Relaxed structures: Pm-3m KMgF3(110) on R3m BaTiO3(11-20)

1 cell of KMgF3(110) on 1 of BaTiO3(11-20), with [001] along [1-10-1]; the film is strained by +1.5% and +1.2% in the plane and −0.7% along its normal. The learned potential PET-MAD placed the film on the substrate, for up to three pairs of terminations. DFT then relaxed up to 6 Å on each side of the interface, with the rest of the substrate held and the rest of the film rigid, and the same atoms of each slab alone.

The interface (7 Ba, 21 F, 7 K, 7 Mg, 21 O and 7 Ti atoms), relaxed in r2SCAN+rVV10:
70
Lattice="4.0016 0 0 0.0153 5.6645 0 0 0 53.76" pbc="T T F"
O 1.975 4.232 7.449
Ba 3.998 5.642 8.482
O 3.96 2.667 8.625
Ti 2.004 3.031 8.705
O 1.957 1.244 9.965
O 1.97 4.158 10.116
Ti 2.058 0.079 11.423
O 3.941 5.612 11.427
Ba 4.006 2.823 11.479
O 1.961 1.338 12.844
O 1.969 4.17 12.88
O 3.941 2.771 14.275
Ti 2.047 2.886 14.275
Ba 4.014 5.661 14.275
O 1.961 1.338 15.706
O 1.969 4.17 15.671
Ti 2.039 0.054 17.102
Ba 4.007 2.829 17.102
O 3.949 5.604 17.102
O 1.961 1.338 18.498
O 1.969 4.17 18.533
O 3.941 2.771 19.929
Ti 2.047 2.886 19.929
Ba 4.014 5.661 19.929
O 1.968 4.155 21.32
O 1.962 1.333 21.367
Ti 2.044 0.07 22.758
Ba 4.007 2.826 22.757
O 3.945 5.595 22.764
O 1.957 1.297 24.163
O 1.972 4.167 24.184
O 3.94 2.734 25.573
Ti 2.045 2.962 25.581
Ba 4.007 5.663 25.595
O 1.972 4.155 26.931
F 1.966 1.322 27.019
K 3.985 2.748 28.431
Mg 1.985 5.514 28.443
F 3.984 5.598 28.434
F 1.974 1.289 29.82
F 1.982 4.129 29.846
Mg 1.979 2.698 31.221
F 3.979 2.702 31.226
K 3.988 5.539 31.23
F 1.975 1.279 32.612
F 1.983 4.112 32.618
K 3.98 2.698 34.007
Mg 1.987 5.53 34.007
F 3.988 5.53 34.007
F 1.975 1.282 35.394
F 1.983 4.114 35.394
Mg 1.979 2.698 36.78
F 3.98 2.698 36.78
K 3.988 5.53 36.78
F 1.975 1.282 38.167
F 1.983 4.114 38.167
K 3.98 2.698 39.553
Mg 1.987 5.53 39.553
F 3.988 5.53 39.553
F 1.975 1.282 40.94
F 1.983 4.114 40.94
Mg 1.978 2.687 42.345
F 3.98 2.711 42.342
K 3.987 5.491 42.315
F 1.976 1.177 43.593
F 1.984 3.981 43.88
Mg 1.986 5.582 45.037
F 3.986 5.316 45.134
K 3.977 2.537 45.295
F 1.976 1.285 46.31

The strained slab of Pm-3m KMgF3(110) alone (21 F, 7 K and 7 Mg atoms), relaxed in r2SCAN+rVV10:
35
Lattice="4.0016 0 0 0.0153 5.6645 0 0 0 33.6" pbc="T T F"
F 1.974 1.292 7.285
K 3.976 2.54 8.263
F 3.988 5.312 8.453
Mg 1.987 5.576 8.537
F 1.984 3.958 9.669
F 1.976 1.144 10.007
Mg 1.98 2.684 11.219
F 3.981 2.701 11.226
K 3.988 5.495 11.263
F 1.985 4.147 12.577
F 1.977 1.32 12.676
K 3.982 2.697 14.02
Mg 1.989 5.53 14.02
F 3.99 5.53 14.02
F 1.977 1.281 15.407
F 1.985 4.114 15.407
Mg 1.981 2.697 16.793
F 3.982 2.697 16.793
K 3.99 5.53 16.793
F 1.977 1.281 18.18
F 1.985 4.114 18.18
K 3.982 2.697 19.566
Mg 1.989 5.53 19.566
F 3.99 5.53 19.566
F 1.977 1.281 20.953
F 1.985 4.114 20.953
K 3.989 5.491 22.328
Mg 1.98 2.687 22.358
F 3.982 2.711 22.355
F 1.978 1.177 23.605
F 1.986 3.98 23.893
F 3.989 5.316 25.147
Mg 1.988 5.582 25.05
K 3.979 2.537 25.308
F 1.978 1.285 26.323
